Relaxed structures from a DFT study of interstitial Si in TiSi (Pnma)

They can include metastable forms and reference structures, such as a clean host or a free molecule. Learned potentials proposed many of the starting structures, and made any amorphous part.

A periodic cell (48 Si and 48 Ti atoms), relaxed in r2SCAN:
96
Lattice="6.5063 0 9.9791 6.5063 0 -9.9791 6.5063 10.8941 0" pbc="T T T"
Si 12.726 9.986 -8.206
Ti 10.904 8.171 -8.124
Si 6.793 0.908 -6.763
Ti 8.615 2.724 -6.845
Ti 8.615 6.355 -6.845
Si 13.299 8.171 -6.763
Si 10.046 4.539 -5.711
Si 10.046 8.171 -5.711
Ti 5.362 2.724 -5.629
Ti 11.868 6.355 -5.629
Ti 11.868 9.986 -5.629
Ti 7.65 0.908 -4.35
Si 9.473 2.724 -4.268
Ti 7.65 4.539 -4.35
Si 9.473 6.355 -4.268
Ti 14.157 8.171 -4.35
Si 9.473 9.986 -4.268
Si 15.979 9.986 -4.268
Si 6.22 2.724 -3.216
Si 6.22 6.355 -3.216
Si 12.726 6.355 -3.216
Si 12.726 9.986 -3.216
Ti 4.397 0.908 -3.135
Ti 10.904 0.908 -3.135
Ti 10.904 4.539 -3.134
Ti 10.904 8.171 -3.135
Ti 8.615 2.724 -1.855
Ti 8.615 6.355 -1.855
Ti 15.121 6.355 -1.855
Ti 8.615 9.986 -1.855
Ti 15.121 9.986 -1.855
Si 6.793 0.908 -1.773
Si 6.793 4.539 -1.773
Si 13.299 4.539 -1.773
Si 6.793 8.171 -1.773
Si 13.299 8.171 -1.773
Si 3.539 0.908 -0.722
Si 10.046 0.908 -0.721
Si 3.539 4.539 -0.722
Si 10.046 4.539 -0.721
Si 10.046 8.171 -0.722
Si 16.552 8.171 -0.721
Ti 5.362 2.724 -0.64
Ti 11.868 2.724 -0.64
Ti 5.362 6.355 -0.64
Ti 11.868 6.355 -0.64
Ti 11.868 9.986 -0.64
Ti 18.375 9.986 -0.64
Ti 1.144 0.908 0.64
Ti 7.65 0.908 0.64
Ti 7.65 4.539 0.64
Ti 14.157 4.539 0.64
Ti 7.65 8.171 0.64
Ti 14.157 8.171 0.64
Si 2.967 2.724 0.721
Si 9.473 2.724 0.721
Si 9.473 6.355 0.721
Si 15.979 6.355 0.721
Si 9.473 9.986 0.721
Si 15.979 9.986 0.721
Si 6.22 2.724 1.773
Si 12.726 2.724 1.773
Si 6.22 6.355 1.773
Si 12.726 6.355 1.773
Si 12.726 9.986 1.773
Ti 4.397 0.908 1.855
Ti 10.904 0.908 1.855
Ti 4.397 4.539 1.855
Ti 10.904 4.539 1.855
Ti 10.904 8.171 1.855
Ti 8.615 2.724 3.135
Ti 8.615 6.355 3.134
Ti 8.615 9.986 3.134
Ti 15.121 9.986 3.134
Si 6.793 0.908 3.216
Si 6.793 4.539 3.216
Si 13.299 4.539 3.216
Si 13.299 8.171 3.216
Si 3.539 0.908 4.268
Si 10.046 0.908 4.268
Ti 5.362 2.724 4.35
Si 10.046 4.539 4.268
Ti 11.868 6.355 4.35
Si 10.046 8.171 4.268
Ti 11.868 9.986 4.35
Ti 7.65 0.908 5.629
Ti 7.65 4.539 5.629
Ti 14.157 8.171 5.629
Si 9.473 2.724 5.711
Si 9.473 6.355 5.711
Si 6.22 2.724 6.763
Ti 10.904 4.539 6.845
Ti 10.904 8.171 6.845
Si 12.726 9.986 6.763
Ti 8.615 2.724 8.124
Si 6.793 0.908 8.206

A periodic cell (49 Si and 48 Ti atoms), relaxed in r2SCAN:
97
Lattice="6.5063 0 9.9791 6.5063 0 -9.9791 6.5063 10.8941 0" pbc="T T T"
Si 12.732 9.978 -8.198
Ti 10.921 8.14 -8.119
Si 6.787 0.908 -6.757
Ti 8.591 2.732 -6.82
Ti 8.61 6.359 -6.841
Si 13.29 8.157 -6.767
Si 10.041 4.538 -5.713
Si 10.046 8.171 -5.716
Ti 5.363 2.727 -5.628
Ti 11.861 6.35 -5.634
Ti 11.869 9.983 -5.628
Ti 7.649 4.55 -4.365
Ti 14.155 8.16 -4.365
Ti 7.637 0.908 -4.336
Si 9.475 6.355 -4.276
Si 9.485 9.986 -4.272
Si 9.459 2.743 -4.233
Si 15.966 9.967 -4.233
Si 6.221 2.743 -3.214
Si 12.73 6.346 -3.235
Si 6.224 6.364 -3.235
Si 12.728 9.967 -3.214
Ti 4.408 0.908 -3.128
Ti 10.914 0.908 -3.129
Ti 10.914 4.546 -3.141
Ti 10.905 8.157 -3.128
Ti 8.62 6.34 -1.875
Ti 15.127 6.37 -1.875
Ti 8.62 9.979 -1.863
Si 6.804 0.908 -1.78
Ti 8.646 2.713 -1.833
Si 13.307 4.547 -1.788
Si 6.847 4.577 -1.804
Si 13.353 8.133 -1.805
Si 6.801 8.163 -1.788
Ti 15.152 9.998 -1.833
Si 3.496 0.908 -0.722
Si 10.137 0.908 -0.722
Ti 5.299 2.999 -0.696
Si 3.453 4.606 -0.724
Si 10.069 4.553 -0.735
Si 9.959 8.104 -0.723
Si 16.575 8.157 -0.735
Ti 11.805 9.711 -0.696
Ti 11.909 2.745 -0.643
Ti 5.364 6.345 -0.646
Ti 11.87 6.365 -0.646
Ti 18.415 9.965 -0.643
Si 5.653 0.908 0.289
Ti 1.133 0.908 0.634
Ti 7.944 0.908 0.648
Ti 7.666 4.532 0.635
Ti 14.123 4.575 0.638
Ti 7.617 8.135 0.638
Ti 14.173 8.179 0.635
Si 2.895 2.775 0.717
Si 9.566 2.771 0.717
Si 9.458 6.335 0.733
Si 15.964 6.375 0.733
Si 9.402 9.935 0.717
Si 16.072 9.94 0.716
Si 6.209 2.721 1.785
Si 12.732 2.733 1.781
Si 6.219 6.329 1.776
Si 12.725 6.381 1.776
Si 12.716 9.989 1.785
Ti 10.921 0.908 1.861
Ti 4.375 4.541 1.851
Ti 10.921 4.57 1.86
Ti 10.881 8.169 1.851
Ti 4.121 0.908 2.027
Ti 8.616 2.717 3.109
Ti 8.61 6.351 3.138
Ti 15.122 9.993 3.109
Si 6.791 0.908 3.235
Si 6.791 4.538 3.227
Si 13.29 4.553 3.212
Si 13.297 8.172 3.227
Ti 8.591 9.978 3.159
Si 10.049 0.908 4.268
Ti 5.343 2.707 4.338
Si 10.046 4.539 4.263
Ti 11.861 6.36 4.345
Si 10.041 8.172 4.266
Ti 11.849 10.003 4.338
Si 3.484 0.908 4.381
Ti 7.661 0.908 5.633
Ti 7.658 4.536 5.628
Ti 14.164 8.174 5.628
Si 9.485 2.724 5.707
Si 9.475 6.356 5.703
Si 6.224 2.724 6.754
Ti 10.914 8.164 6.838
Si 12.73 9.986 6.754
Ti 10.905 4.554 6.851
Ti 8.62 2.731 8.117
Si 6.807 0.908 8.198
